Relaxed surfaces of Lu2GeO5 (C2/c)

Miller indices refer to the conventional cell with roughly a = 14.6 Å, b = 6.7 Å, c = 10.2 Å, beta = 121.8°. A slab's termination, or an adsorbate's site, needn't be the most stable one. Unless it was free, the lattice is the bulk crystal's, which may come from another functional.

A (10-1) slab (12 Ge, 24 Lu and 60 O atoms), relaxed in r2SCAN:
96
Lattice="6.7341 0 0 0 12.7337 0 0 0 30.0076" pbc="T T F"
O 6.154 5.134 7.597
O 3.947 11.501 7.597
O 5.165 2.285 7.737
O 4.936 8.652 7.737
Lu 5.239 0.279 8.316
Lu 4.862 6.646 8.316
Ge 5.882 3.668 8.481
Ge 4.219 10.035 8.481
O 2.837 6.208 8.634
O 0.53 12.575 8.634
O 0.588 3.179 9.397
O 2.779 9.546 9.397
Lu 2.536 4.251 9.493
Lu 0.831 10.618 9.493
O 4.738 4.326 9.718
O 5.363 10.693 9.718
O 2.858 2.062 10.083
O 0.509 8.429 10.083
Lu 0.879 1.143 10.337
Lu 2.488 7.51 10.337
O 5.395 0.857 10.467
O 4.706 7.224 10.467
O 2.605 5.351 11.249
O 0.762 11.717 11.249
Ge 4.015 1.609 11.301
Ge 6.086 7.976 11.301
Lu 4.988 5.042 11.816
Lu 5.113 11.409 11.816
O 3.477 0.171 12.123
O 6.624 6.538 12.123
O 4.408 2.923 12.351
O 5.693 9.29 12.351
O 1.046 1.419 12.572
O 2.321 7.786 12.572
O 0.11 4.168 12.84
O 3.257 10.535 12.84
Lu 1.714 5.686 13.165
Lu 1.653 12.053 13.165
Ge 0.64 2.719 13.65
Ge 2.727 9.085 13.65
O 3.986 5.308 13.689
O 6.115 11.675 13.689
Lu 4.18 3.169 14.534
Lu 5.921 9.536 14.534
O 1.979 3.38 14.603
O 1.388 9.747 14.603
O 6.191 2.236 14.828
O 3.91 8.602 14.828
O 3.91 1.059 15.179
O 6.191 7.426 15.179
O 1.979 6.281 15.404
O 1.388 12.648 15.404
Lu 5.921 0.126 15.474
Lu 4.18 6.492 15.474
O 3.986 4.353 16.319
O 6.115 10.72 16.319
Ge 2.727 0.576 16.358
Ge 0.64 6.943 16.358
Lu 1.714 3.975 16.843
Lu 1.653 10.342 16.843
O 0.11 5.493 17.168
O 3.257 11.86 17.168
O 2.321 1.875 17.436
O 1.046 8.242 17.436
O 5.693 0.372 17.657
O 4.408 6.739 17.657
O 6.624 3.123 17.885
O 3.477 9.49 17.885
Lu 4.988 4.619 18.192
Lu 5.113 10.986 18.192
Ge 6.086 1.685 18.707
Ge 4.015 8.052 18.707
O 2.605 4.311 18.759
O 0.762 10.677 18.759
O 4.706 2.437 19.541
O 5.395 8.804 19.541
Lu 2.488 2.151 19.67
Lu 0.879 8.518 19.67
O 0.509 1.232 19.925
O 2.858 7.599 19.925
O 4.738 5.336 20.29
O 5.363 11.702 20.29
Lu 2.536 5.411 20.515
Lu 0.831 11.777 20.515
O 2.779 0.115 20.61
O 0.588 6.482 20.61
O 2.837 3.453 21.373
O 0.53 9.82 21.373
Ge 5.882 5.993 21.526
Ge 4.219 12.36 21.526
Lu 4.862 3.015 21.691
Lu 5.239 9.382 21.691
O 4.936 1.009 22.271
O 5.165 7.376 22.271
O 6.154 4.527 22.411
O 3.947 10.894 22.411

A (110) slab (8 Ge, 16 Lu and 40 O atoms), relaxed in r2SCAN:
64
Lattice="8.0781 0 0 -3.1505 9.0229 0 0 0 26.235" pbc="T T F"
O 7.238 0.234 7.527
O 2.14 1.513 7.948
O 1.307 4.419 7.979
O -1.562 7.4 8.048
O 6.064 3.872 8.265
Ge 4.87 7.954 8.294
Lu -0.463 5.364 8.589
O 3.965 6.53 8.749
Lu -0.062 8.869 8.735
Ge 1.762 2.969 8.793
Lu 6.535 1.858 8.87
O 4.945 0.501 9.555
O 0.658 6.935 9.665
O 0.279 2.679 9.784
Lu 4.753 4.644 9.793
O 3.122 3.193 9.919
O 4.578 8.776 10.072
Lu 2.592 7.501 10.253
O -1.343 5.299 10.599
O 2.395 0.178 10.743
O 5.727 2.771 10.847
O 3.565 5.822 11.337
Ge 0.759 0.103 11.403
Lu 3.988 1.725 11.378
Lu -0.499 3.411 11.69
Lu -0.359 6.767 11.826
O 1.565 7.968 12.132
O 0.947 5.009 12.162
O 0.399 1.493 12.342
Ge 2.646 4.95 12.526
O -2.219 7.793 12.506
O 3.207 3.316 12.756
O 4.529 1.283 13.479
O -1.273 5.828 13.729
Ge 1.94 8.671 13.709
O -0.741 3.106 13.893
O 3.02 5.654 14.103
O 3.638 8.613 14.073
Lu 4.945 6.855 14.409
Lu 0.157 1.188 14.545
Ge -1.101 4.496 14.832
Lu 3.748 2.874 14.857
O 1.02 7.8 14.898
O 2.009 1.828 15.388
O 5.34 4.421 15.492
O -2.15 8.323 15.636
Lu 1.993 6.121 15.982
O 0.007 4.845 16.163
O 4.613 1.406 16.316
Lu -0.168 8.977 16.442
O -0.621 1.92 16.451
O 3.927 6.687 16.57
O 2.791 4.098 16.68
Ge 5.974 1.63 17.442
Lu 1.201 2.741 17.365
Lu 4.647 4.753 17.5
O 0.62 7.092 17.487
Lu 5.048 8.257 17.646
Ge -0.285 5.667 17.941
O 1.672 0.727 17.97
O -1.931 6.222 18.187
O 6.428 0.179 18.256
O 5.596 3.085 18.287
O 0.498 4.364 18.708

A (001) slab (8 Ge, 16 Lu and 40 O atoms), relaxed in r2SCAN:
64
Lattice="6.7341 0 0 -3.367 7.343 0 0 0 34.8096" pbc="T T F"
O 5.97 1.139 8.22
Ge 0.597 0.882 9.279
O 2.039 1.946 9.253
Lu 4.357 1.703 9.528
O -2.178 6.624 9.584
O 3.931 3.591 10.213
O -0.271 1.533 10.735
Lu 1.782 3.58 10.731
Lu -2.022 5.29 11.162
O 3.925 0.524 11.294
O -0.117 4.22 11.846
O 2.596 5.372 11.794
Lu 5.904 0.184 12.34
Ge 2.766 0.928 12.544
O 2.287 2.61 12.534
O -1.994 7.199 12.553
Ge -0.618 3.599 13.433
O 5.721 1.923 13.673
O -2.015 4.643 13.702
Lu 2.535 4.461 13.868
O 3.46 0.409 14.049
O 2.764 6.517 14.391
O 0.53 4.04 14.678
Lu -1.678 6.614 14.932
Lu 5.168 0.703 15.526
O 2.871 3.293 15.713
O 0.733 0.799 16.124
O 0.121 6.821 16.348
Lu 0.878 2.887 16.616
O 5.422 2.658 16.74
O -2.262 5.439 16.779
Ge 4.05 3.764 16.906
Ge 0.683 6.29 17.904
O 1.105 4.614 18.031
O 5.422 0.053 18.07
Lu -2.489 7.166 18.193
O 3.488 3.232 18.462
O 0.733 1.911 18.686
O -0.496 6.761 19.096
Lu 5.168 2.007 19.284
Lu 1.689 3.44 19.877
O 3.897 6.013 20.132
O -0.603 3.536 20.419
O 3.46 2.302 20.761
Lu -0.832 5.592 20.941
O 5.721 0.788 21.136
O 1.352 5.411 21.108
Ge 2.749 6.454 21.377
O 2.287 0.101 22.275
Ge 2.766 1.783 22.265
O 1.373 2.854 22.256
Lu -0.83 2.527 22.47
O -0.771 4.682 23.016
O 3.25 5.834 22.964
O 3.925 2.186 23.516
Lu 1.345 4.763 23.647
O -0.271 1.178 24.074
Lu -1.585 6.474 24.079
O 0.564 6.463 24.596
O 1.189 3.43 25.226
Lu 4.357 1.008 25.282
Ge 0.597 1.828 25.531
O 2.039 0.764 25.556
O 5.97 1.572 26.589

A (101) slab (16 Ge, 32 Lu and 80 O atoms), relaxed in r2SCAN:
128
Lattice="6.7341 0 0 0 21.9225 0 0 0 27.3734" pbc="T T F"
O 3.071 4.557 7.848
O 0.296 15.518 7.848
O 6.036 0.437 8.378
O 4.065 11.398 8.378
O 0.954 2.949 8.77
O 2.413 13.91 8.77
O 5.752 5.217 8.92
O 4.349 16.178 8.92
O 2.067 0.244 8.968
O 0.731 7.201 8.987
O 1.3 11.205 8.968
O 2.636 18.162 8.987
Ge 0.602 1.327 9.111
Ge 4.238 4.334 9.085
Lu 1.3 5.019 9.08
Ge 2.765 12.288 9.111
Ge 5.863 15.295 9.085
Lu 2.067 15.98 9.08
Lu 4.198 0.565 9.371
Lu 5.903 11.526 9.371
Lu 1.462 9.063 9.506
Lu 1.905 20.024 9.506
Lu 5.338 7.241 9.601
Lu 4.763 18.202 9.601
O 4.475 2.728 9.84
O 6.058 9.352 9.843
O 5.626 13.689 9.84
O 4.043 20.313 9.843
O 3.419 5.429 10.278
O 6.683 16.39 10.278
O 3.381 8.383 10.451
O 6.72 19.344 10.451
O 0.234 1.282 10.879
O 3.133 12.243 10.879
O 0.965 4.91 11.348
O 2.402 15.872 11.348
O 4.02 0.53 11.572
O 6.081 11.491 11.572
O 5.863 7.175 11.661
O 4.238 18.136 11.661
O 1.372 9.56 11.797
O 1.995 20.521 11.797
Lu 5.213 2.346 11.919
Lu 4.888 13.307 11.919
Ge 2.788 8.517 12.106
Lu 5.879 9.397 12.081
Ge 0.579 19.478 12.106
Lu 4.222 20.359 12.081
Lu 1.859 1.013 12.3
O 5.098 4.5 12.337
Lu 2.94 4.909 12.332
Ge 6.431 5.624 12.297
Lu 1.508 11.974 12.3
O 5.003 15.462 12.337
Lu 0.427 15.87 12.332
Ge 3.67 16.585 12.297
O 3.013 2.765 12.738
O 0.354 13.726 12.738
O 2.421 7.049 12.949
O 0.946 18.01 12.949
O 3.898 9.437 13.078
O 6.203 20.398 13.078
O 0.09 1.846 13.389
O 3.277 12.807 13.389
O 0.09 5.817 13.984
O 3.277 16.778 13.984
O 6.203 9.187 14.295
O 3.898 20.148 14.295
O 2.421 0.613 14.424
O 0.946 11.575 14.424
O 3.013 4.897 14.635
O 0.354 15.859 14.635
Lu 2.94 2.754 15.041
O 5.098 3.162 15.036
Lu 0.427 13.715 15.041
O 5.003 14.123 15.036
Ge 6.431 2.039 15.076
Lu 1.859 6.649 15.073
Ge 3.67 13 15.076
Lu 1.508 17.61 15.073
Lu 4.222 9.226 15.292
Ge 0.579 10.107 15.268
Lu 5.879 20.187 15.292
Ge 2.788 21.068 15.268
Lu 5.213 5.316 15.455
Lu 4.888 16.278 15.455
O 1.995 9.064 15.576
O 1.372 20.025 15.576
O 5.863 0.487 15.712
O 4.238 11.449 15.712
O 4.02 7.133 15.802
O 6.081 18.094 15.802
O 0.965 2.752 16.025
O 2.402 13.713 16.025
O 0.234 6.38 16.494
O 3.133 17.342 16.494
O 6.72 10.241 16.922
O 3.381 21.202 16.922
O 3.419 2.234 17.096
O 6.683 13.195 17.096
O 4.475 4.934 17.534
O 4.043 9.272 17.53
O 5.626 15.896 17.534
O 6.058 20.233 17.53
Lu 5.338 0.421 17.772
Lu 4.763 11.382 17.772
Lu 1.905 9.56 17.868
Lu 1.462 20.522 17.868
Lu 4.198 7.097 18.002
Lu 5.903 18.059 18.002
Lu 1.3 2.644 18.294
Ge 4.238 3.328 18.289
Ge 0.602 6.336 18.262
Lu 2.067 13.605 18.294
Ge 5.863 14.289 18.289
Ge 2.765 17.297 18.262
O 0.731 0.462 18.387
O 2.067 7.419 18.405
O 2.636 11.423 18.387
O 1.3 18.38 18.405
O 5.752 2.445 18.453
O 4.349 13.407 18.453
O 0.954 4.714 18.604
O 2.413 15.675 18.604
O 6.036 7.225 18.995
O 4.065 18.186 18.995
O 3.071 3.106 19.525
O 0.296 14.067 19.525
